Relaxed structures: Ge/Si on Si0.03125Ge0.96875(110)

Each layer is strained to the substrate's lattice, and an alloy is one quasirandom cell.

Bulk Si, strained in its (110) plane (Si4), relaxed in r2SCAN+rVV10:
{"group": "Imma", "cell": {"a": 3.781, "b": 3.99, "c": 5.643}, "sites": [["Si", "4e", 0, 0.25, 0.1223]]}

A superlattice of the two layers (Ge16Si16), relaxed in r2SCAN:
32
Lattice="3.9902 0 0 0 5.643 0 0 0 31.117" pbc="T T T"
Ge 0 0.016 0.962
Ge 1.995 4.217 0.962
Ge 0 1.405 2.983
Ge 1.995 2.827 2.984
Ge 0 0.003 4.99
Ge 1.995 4.23 4.99
Ge 0 1.409 6.994
Ge 1.995 2.824 6.994
Ge 0 0.002 8.998
Ge 1.995 4.23 8.998
Ge 0 1.408 11.002
Ge 1.995 2.824 11.002
Ge 0 0.005 13.009
Ge 1.995 4.227 13.009
Ge 0 1.395 15.03
Ge 1.995 2.837 15.03
Si 1.995 4.264 16.973
Si 0 5.612 16.973
Si 0 1.431 18.838
Si 1.995 2.802 18.838
Si 1.995 4.249 20.722
Si 0 5.627 20.722
Si 0 1.427 22.61
Si 1.995 2.806 22.61
Si 1.995 4.248 24.499
Si 0 5.627 24.499
Si 0 1.427 26.387
Si 1.995 2.805 26.387
Si 1.995 4.252 28.271
Si 0 5.623 28.271
Si 0 1.442 30.137
Si 1.995 2.79 30.137
